Relaxed structures: LaAg2Ga2

In LaAg2Ga2, every Ag atom was replaced by Mn, Ni, Cu or Au. Each began in the structure of LaAg2Ga2, and the atoms and the lattice relaxed within its symmetry.

LaAg2Ga2 (I4/mmm), relaxed in SOGGA (VASP):
{"group": "I4/mmm", "cell": {"a": 4.419, "c": 10.315}, "sites": [["Ag", "4d", 0, 0.5, 0.25], ["Ga", "4e", 0, 0, 0.3825], ["La", "2a", 0, 0, 0]]}

LaMn2Ga2 (I4/mmm), spin-polarized, not the ground state, relaxed in PBEsol (our DFT code):
{"group": "I4/mmm", "cell": {"a": 4.075, "c": 10.964}, "sites": [["Ga", "4e", 0, 0, 0.3768], ["La", "2a", 0, 0, 0], ["Mn", "4d", 0, 0.5, 0.25]]}

LaMn2Ga2 (I4/mmm), spin-polarized, not the ground state, relaxed in LDA (GPAW):
{"group": "I4/mmm", "cell": {"a": 4.017, "c": 10.849}, "sites": [["Ga", "4e", 0, 0, 0.3754], ["La", "2a", 0, 0, 0], ["Mn", "4d", 0, 0.5, 0.25]]}

LaMn2Ga2 (I4/mmm), spin-polarized, not the ground state, relaxed in HSE06 (our DFT code):
{"group": "I4/mmm", "cell": {"a": 4.403, "c": 11.162}, "sites": [["Ga", "4e", 0, 0, 0.3868], ["La", "2a", 0, 0, 0], ["Mn", "4d", 0, 0.5, 0.25]]}

LaNi2Ga2 (I4/mmm), unstable to distortion according to a learned potential, relaxed in PBEsol (our DFT code):
{"group": "I4/mmm", "cell": {"a": 4.211, "c": 9.651}, "sites": [["Ga", "4e", 0, 0, 0.3624], ["La", "2a", 0, 0, 0], ["Ni", "4d", 0, 0.5, 0.25]]}

LaNi2Ga2 (I4/mmm), unstable to distortion according to a learned potential, relaxed in LDA (GPAW):
{"group": "I4/mmm", "cell": {"a": 4.176, "c": 9.547}, "sites": [["Ga", "4e", 0, 0, 0.3613], ["La", "2a", 0, 0, 0], ["Ni", "4d", 0, 0.5, 0.25]]}

LaNi2Ga2 (I4/mmm), unstable to distortion according to a learned potential, relaxed in HSE06 (our DFT code):
{"group": "I4/mmm", "cell": {"a": 4.28, "c": 9.707}, "sites": [["Ga", "4e", 0, 0, 0.3563], ["La", "2a", 0, 0, 0], ["Ni", "4d", 0, 0.5, 0.25]]}

LaCu2Ga2 (I4/mmm), relaxed in PBEsol (our DFT code):
{"group": "I4/mmm", "cell": {"a": 4.311, "c": 9.632}, "sites": [["Cu", "4d", 0, 0.5, 0.25], ["Ga", "4e", 0, 0, 0.3705], ["La", "2a", 0, 0, 0]]}

LaCu2Ga2 (I4/mmm), relaxed in LDA (GPAW):
{"group": "I4/mmm", "cell": {"a": 4.28, "c": 9.535}, "sites": [["Cu", "4d", 0, 0.5, 0.25], ["Ga", "4e", 0, 0, 0.37], ["La", "2a", 0, 0, 0]]}

LaCu2Ga2 (I4/mmm), relaxed in HSE06 (our DFT code):
{"group": "I4/mmm", "cell": {"a": 4.399, "c": 9.684}, "sites": [["Cu", "4d", 0, 0.5, 0.25], ["Ga", "4e", 0, 0, 0.3708], ["La", "2a", 0, 0, 0]]}

LaAu2Ga2 (I4/mmm), relaxed in PBEsol (our DFT code):
{"group": "I4/mmm", "cell": {"a": 4.481, "c": 10.131}, "sites": [["Au", "4d", 0, 0.5, 0.25], ["Ga", "4e", 0, 0, 0.3788], ["La", "2a", 0, 0, 0]]}

LaAu2Ga2 (I4/mmm), relaxed in SOGGA (VASP):
{"group": "I4/mmm", "cell": {"a": 4.447, "c": 10.136}, "sites": [["Au", "4d", 0, 0.5, 0.25], ["Ga", "4e", 0, 0, 0.3793], ["La", "2a", 0, 0, 0]]}

LaAu2Ga2 (I4/mmm), relaxed in LDA (GPAW):
{"group": "I4/mmm", "cell": {"a": 4.459, "c": 10.049}, "sites": [["Au", "4d", 0, 0.5, 0.25], ["Ga", "4e", 0, 0, 0.3788], ["La", "2a", 0, 0, 0]]}

LaAu2Ga2 (I4/mmm), relaxed in HSE06 (our DFT code):
{"group": "I4/mmm", "cell": {"a": 4.542, "c": 10.179}, "sites": [["Au", "4d", 0, 0.5, 0.25], ["Ga", "4e", 0, 0, 0.3774], ["La", "2a", 0, 0, 0]]}

LaNi2Ga2 (I4/mmm), held on the lattice of LaAg2Ga2, relaxed in r2SCAN (our DFT code):
{"group": "I4/mmm", "cell": {"a": 4.489, "c": 10.451}, "sites": [["Ga", "4e", 0, 0, 0.3414], ["La", "2a", 0, 0, 0], ["Ni", "4d", 0, 0.5, 0.25]]}

LaNi2Ga2 (I4/mmm), held on the lattice of LaAg2Ga2, relaxed in PBEsol (our DFT code):
{"group": "I4/mmm", "cell": {"a": 4.443, "c": 10.335}, "sites": [["Ga", "4e", 0, 0, 0.3463], ["La", "2a", 0, 0, 0], ["Ni", "4d", 0, 0.5, 0.25]]}

LaNi2Ga2 (I4/mmm), held on the lattice of LaAg2Ga2, relaxed in LDA (GPAW):
{"group": "I4/mmm", "cell": {"a": 4.4, "c": 10.215}, "sites": [["Ga", "4e", 0, 0, 0.3454], ["La", "2a", 0, 0, 0], ["Ni", "4d", 0, 0.5, 0.25]]}

LaNi2Ga2 (I4/mmm), held on the lattice of LaAg2Ga2, relaxed in HSE06 (our DFT code):
{"group": "I4/mmm", "cell": {"a": 4.509, "c": 10.492}, "sites": [["Ga", "4e", 0, 0, 0.3384], ["La", "2a", 0, 0, 0], ["Ni", "4d", 0, 0.5, 0.25]]}
